Relaxed crystal structures

CaZnSn2 (P4/mmm), relaxed in r2SCAN:
{"group": "P4/mmm", "cell": {"a": 6.29, "c": 5.359}, "sites": [["Ca", "2e", 0, 0.5, 0.5], ["Zn", "2g", 0, 0, 0.2794], ["Sn", "4j", 0.267, 0.267, 0]]}

CaZnSn2 (R3m), relaxed in r2SCAN:
{"group": "R3m", "cell": {"a": 4.635, "c": 34.412}, "sites": [["Sn", "3a", 0, 0, 0], ["Sn", "3a", 0, 0, 0.6999], ["Ca", "3a", 0, 0, 0.4154], ["Zn", "3a", 0, 0, 0.7924], ["Sn", "3a", 0, 0, 0.1433], ["Ca", "3a", 0, 0, 0.5292], ["Zn", "3a", 0, 0, 0.2381], ["Sn", "3a", 0, 0, 0.9175]]}

CaZnSn2 (Cmcm), relaxed in r2SCAN:
{"group": "Cmcm", "cell": {"a": 4.347, "b": 18.812, "c": 5.036}, "sites": [["Ca", "4c", 0, 0.1016, 0.25], ["Zn", "4c", 0, 0.3283, 0.25], ["Sn", "4c", 0, 0.4653, 0.25], ["Sn", "4c", 0, 0.7417, 0.25]]}

CaZnSn2 (P4/nmm), relaxed in r2SCAN:
{"group": "P4/nmm", "origin": 2, "cell": {"a": 4.432, "c": 9.933}, "sites": [["Ca", "2c", 0.25, 0.25, 0.2574], ["Zn", "2b", 0.75, 0.25, 0.5], ["Sn", "2a", 0.75, 0.25, 0], ["Sn", "2c", 0.25, 0.25, 0.6718]]}

CaZnSn2 (Cmc21), relaxed in r2SCAN:
{"group": "Cmc2_1", "cell": {"a": 4.657, "b": 24.421, "c": 7.511}, "sites": [["Zn", "4a", 0, 0.0583, 0.06], ["Sn", "4a", 0, 0.615, 0.0309], ["Sn", "4a", 0, 0.7275, 0.901], ["Sn", "4a", 0, 0.2887, 0], ["Zn", "4a", 0, 0.3937, 0.8936], ["Sn", "4a", 0, 0.9509, 0.9474], ["Ca", "4a", 0, 0.8525, 0.231], ["Ca", "4a", 0, 0.4834, 0.2331]]}

CaZnSn2 (P3m1), relaxed in r2SCAN:
{"group": "P3m1", "cell": {"a": 4.643, "c": 102.637}, "sites": [["Sn", "1a", 0, 0, 0], ["Sn", "1b", "1/3", "2/3", 0.0094], ["Sn", "1b", "1/3", "2/3", 0.0371], ["Sn", "1c", "2/3", "1/3", 0.0464], ["Sn", "1c", "2/3", "1/3", 0.0741], ["Sn", "1a", 0, 0, 0.0834], ["Sn", "1a", 0, 0, 0.1111], ["Sn", "1b", "1/3", "2/3", 0.1203], ["Sn", "1b", "1/3", "2/3", 0.148], ["Sn", "1c", "2/3", "1/3", 0.1573], ["Sn", "1c", "2/3", "1/3", 0.185], ["Sn", "1a", 0, 0, 0.1942], ["Sn", "1a", 0, 0, 0.2219], ["Sn", "1b", "1/3", "2/3", 0.2311], ["Sn", "1b", "1/3", "2/3", 0.2589], ["Sn", "1c", "2/3", "1/3", 0.2679], ["Sn", "1c", "2/3", "1/3", 0.2959], ["Sn", "1a", 0, 0, 0.3066], ["Ca", "1b", "1/3", "2/3", 0.323], ["Zn", "1a", 0, 0, 0.3378], ["Sn", "1c", "2/3", "1/3", 0.3434], ["Ca", "1b", "1/3", "2/3", 0.3602], ["Zn", "1c", "2/3", "1/3", 0.3744], ["Sn", "1a", 0, 0, 0.3806], ["Ca", "1b", "1/3", "2/3", 0.3971], ["Zn", "1a", 0, 0, 0.4112], ["Sn", "1c", "2/3", "1/3", 0.4177], ["Ca", "1b", "1/3", "2/3", 0.434], ["Zn", "1c", "2/3", "1/3", 0.448], ["Sn", "1a", 0, 0, 0.4547], ["Ca", "1b", "1/3", "2/3", 0.4709], ["Zn", "1a", 0, 0, 0.4848], ["Sn", "1c", "2/3", "1/3", 0.4916], ["Ca", "1b", "1/3", "2/3", 0.5078], ["Zn", "1c", "2/3", "1/3", 0.5217], ["Sn", "1a", 0, 0, 0.5285], ["Ca", "1b", "1/3", "2/3", 0.5448], ["Zn", "1a", 0, 0, 0.5587], ["Sn", "1c", "2/3", "1/3", 0.5655], ["Ca", "1b", "1/3", "2/3", 0.5817], ["Zn", "1c", "2/3", "1/3", 0.5956], ["Sn", "1a", 0, 0, 0.6024], ["Ca", "1b", "1/3", "2/3", 0.6186], ["Zn", "1a", 0, 0, 0.6325], ["Sn", "1c", "2/3", "1/3", 0.6393], ["Ca", "1b", "1/3", "2/3", 0.6556], ["Zn", "1c", "2/3", "1/3", 0.6695], ["Sn", "1a", 0, 0, 0.6763], ["Ca", "1b", "1/3", "2/3", 0.6925], ["Zn", "1a", 0, 0, 0.7064], ["Sn", "1c", "2/3", "1/3", 0.7132], ["Ca", "1b", "1/3", "2/3", 0.7294], ["Zn", "1c", "2/3", "1/3", 0.7433], ["Sn", "1a", 0, 0, 0.7501], ["Ca", "1b", "1/3", "2/3", 0.7664], ["Zn", "1a", 0, 0, 0.7803], ["Sn", "1c", "2/3", "1/3", 0.7871], ["Ca", "1b", "1/3", "2/3", 0.8034], ["Zn", "1c", "2/3", "1/3", 0.8173], ["Sn", "1a", 0, 0, 0.8241], ["Ca", "1b", "1/3", "2/3", 0.8405], ["Zn", "1a", 0, 0, 0.8545], ["Sn", "1c", "2/3", "1/3", 0.8611], ["Ca", "1b", "1/3", "2/3", 0.8777], ["Zn", "1c", "2/3", "1/3", 0.8918], ["Sn", "1a", 0, 0, 0.8983], ["Ca", "1b", "1/3", "2/3", 0.9152], ["Zn", "1a", 0, 0, 0.9296], ["Sn", "1c", "2/3", "1/3", 0.9358], ["Ca", "1b", "1/3", "2/3", 0.9534], ["Zn", "1c", "2/3", "1/3", 0.9676], ["Sn", "1a", 0, 0, 0.9724]]}

CaZnSn2 (R-3m), relaxed in r2SCAN:
{"group": "R-3m", "cell": {"a": 4.637, "c": 34.678}, "sites": [["Ca", "6c", 0, 0, 0.071], ["Zn", "6c", 0, 0, 0.218], ["Sn", "6c", 0, 0, 0.3157], ["Sn", "6c", 0, 0, 0.4589]]}

CaZnSn2 (Cmcm), relaxed in r2SCAN:
{"group": "Cmcm", "cell": {"a": 4.36, "b": 11.654, "c": 7.769}, "sites": [["Ca", "4c", 0, 0.4334, 0.25], ["Zn", "4c", 0, 0.7221, 0.25], ["Sn", "8f", 0, 0.129, 0.0519]]}

CaZnSn2 (P21), relaxed in r2SCAN:
{"group": "P2_1", "cell": {"a": 6.1, "b": 6.309, "c": 6.283, "beta": 118.5}, "sites": [["Ca", "2a", 0.903, 0.4167, 0.13], ["Zn", "2a", 0.4757, 0.2348, 0.2334], ["Sn", "2a", 0.2759, 0.0577, 0.4832], ["Sn", "2a", 0.2405, 0.4085, 0.7847]]}

CaZnSn2 (R-3m), relaxed in r2SCAN:
{"group": "R-3m", "cell": {"a": 4.591, "c": 143.477}, "sites": [["Ca", "6c", 0, 0, 0.1855], ["Ca", "6c", 0, 0, 0.2136], ["Ca", "6c", 0, 0, 0.2413], ["Ca", "6c", 0, 0, 0.2695], ["Zn", "6c", 0, 0, 0.0803], ["Zn", "6c", 0, 0, 0.1344], ["Zn", "6c", 0, 0, 0.3864], ["Zn", "6c", 0, 0, 0.4413], ["Sn", "6c", 0, 0, 0.0302], ["Sn", "6c", 0, 0, 0.05], ["Sn", "6c", 0, 0, 0.1051], ["Sn", "6c", 0, 0, 0.162], ["Sn", "6c", 0, 0, 0.3368], ["Sn", "6c", 0, 0, 0.3565], ["Sn", "6c", 0, 0, 0.4103], ["Sn", "6c", 0, 0, 0.4668]]}
